Relaxed structures: F-43m GaAs(110) on Cc Ga2Se3(010)

2 cells of GaAs(110) on 1 of Ga2Se3(010), with [1-12] along [001]; the film is strained by −2.7% and −4.1% in the plane and +2.3% along its normal. The learned potential PET-MAD placed the film on the substrate, for up to three pairs of terminations. DFT then relaxed up to 6 Å on each side of the interface, with the rest of the substrate held and the rest of the film rigid, and the same atoms of each slab alone.

The interface (24 As, 40 Ga and 24 Se atoms), relaxed in r2SCAN+rVV10:
88
Lattice="6.6577 0 0 -2.1419 6.3271 0 0 0 60.48" pbc="T T F"
Se 2.2 5.337 7.115
Se 0.116 2.292 7.267
Ga 6.29 0.073 7.722
Se 3.291 2.235 9.1
Ga 5.602 2.98 9.203
Ga 1.281 6.078 9.183
Se -1.085 5.409 9.388
Ga 2.27 3.164 11.126
Se 0.042 2.112 11.216
Se 2.345 5.493 11.199
Se 3.365 2.11 13.06
Ga 5.58 3.166 13.124
Se -0.95 5.497 13.08
Se 2.21 5.426 14.942
Ga 4.553 6.135 15.017
Ga 2.296 2.971 15.089
Se -0.048 2.263 15.164
Ga 3.322 0.002 16.982
Se 3.45 2.333 17.026
Se -1.035 5.274 17.046
Se 0.121 2.333 18.913
Se 2.294 5.274 18.893
Ga 6.651 0.002 18.957
Se 3.281 2.263 20.775
Ga 5.624 2.971 20.85
Ga 1.225 6.135 20.922
Se -1.119 5.426 20.997
Ga 2.251 3.166 22.815
Se 0.036 2.11 22.879
Se 2.379 5.497 22.859
Se 3.37 2.127 24.747
Se -0.944 5.512 24.729
Ga -1.066 3.188 24.781
Se 2.24 5.46 26.611
Ga 2.261 3.027 26.737
Ga -2.049 6.125 26.707
Se -0.046 2.265 26.813
Se 3.519 2.275 28.644
Se -1.011 5.251 28.698
Ga 1.217 6.179 28.737
As -0.094 2.332 30.393
Ga 2.18 2.934 30.714
As 2.38 5.354 30.669
Ga -2.051 6.317 30.731
Ga -0.907 2.929 32.585
As 3.441 2.22 32.661
As -0.984 5.344 32.675
Ga 1.266 6.153 32.696
As 0.083 2.213 34.694
Ga 2.354 2.968 34.705
As 2.356 5.367 34.712
Ga -2.036 6.145 34.711
As 3.423 2.206 36.747
Ga -0.97 2.976 36.747
As -0.976 5.37 36.747
Ga 1.288 6.139 36.747
As 0.094 2.206 38.791
Ga 2.358 2.976 38.791
As 2.352 5.37 38.791
Ga -2.041 6.139 38.791
As 3.423 2.206 40.834
Ga -0.97 2.976 40.834
As -0.976 5.37 40.834
Ga 1.288 6.139 40.834
As 0.094 2.206 42.878
Ga 2.358 2.976 42.878
As 2.352 5.37 42.878
Ga -2.041 6.139 42.878
As 3.423 2.206 44.921
Ga -0.97 2.976 44.922
As -0.976 5.37 44.921
Ga 1.288 6.139 44.922
As 0.094 2.206 46.965
Ga 2.358 2.976 46.965
As 2.352 5.37 46.965
Ga -2.041 6.139 46.965
As 3.402 2.222 49.029
Ga -0.984 2.986 48.982
As -0.998 5.385 49.029
Ga 1.274 6.149 48.982
As 0.096 2.207 51.014
As 2.354 5.371 51.014
Ga 2.374 2.967 51.15
Ga -2.026 6.13 51.15
Ga 3.085 0.053 52.671
Ga 5.343 3.217 52.671
As 3.242 2.331 53.373
As -1.158 5.494 53.373

The strained slab of F-43m GaAs(110) alone (24 As and 24 Ga atoms), relaxed in r2SCAN+rVV10:
48
Lattice="6.6577 0 0 -2.1419 6.3271 0 0 0 38.4" pbc="T T F"
As -0.079 2.328 7.677
As 2.179 5.492 7.677
Ga 6.423 0.05 8.379
Ga 2.024 3.214 8.378
Ga -0.948 2.961 9.901
Ga 1.31 6.124 9.901
As 3.428 2.204 10.038
As -0.972 5.368 10.039
As 0.076 2.221 12.017
As 2.334 5.384 12.017
Ga 2.351 2.983 12.076
Ga -2.049 6.147 12.076
As 3.43 2.204 14.091
Ga -0.964 2.973 14.091
As -0.97 5.367 14.091
Ga 1.294 6.137 14.091
As 0.101 2.204 16.135
Ga 2.365 2.973 16.135
As 2.359 5.367 16.135
Ga -2.035 6.137 16.135
As 3.43 2.204 18.178
Ga -0.964 2.973 18.178
As -0.97 5.367 18.178
Ga 1.294 6.137 18.178
As 0.101 2.204 20.222
Ga 2.365 2.973 20.222
As 2.359 5.367 20.222
Ga -2.035 6.137 20.222
As 3.43 2.204 22.265
Ga -0.964 2.973 22.265
As -0.97 5.367 22.265
Ga 1.294 6.137 22.265
As 0.101 2.204 24.309
Ga 2.365 2.973 24.309
As 2.359 5.367 24.309
Ga -2.035 6.137 24.309
Ga -0.977 2.983 26.326
Ga 1.281 6.146 26.326
As 3.409 2.219 26.374
As -0.991 5.383 26.374
As 0.103 2.204 28.358
As 2.361 5.368 28.358
Ga 2.38 2.964 28.494
Ga -2.019 6.128 28.494
Ga 3.092 0.05 30.015
Ga 5.35 3.214 30.015
As 3.249 2.328 30.717
As -1.151 5.492 30.717
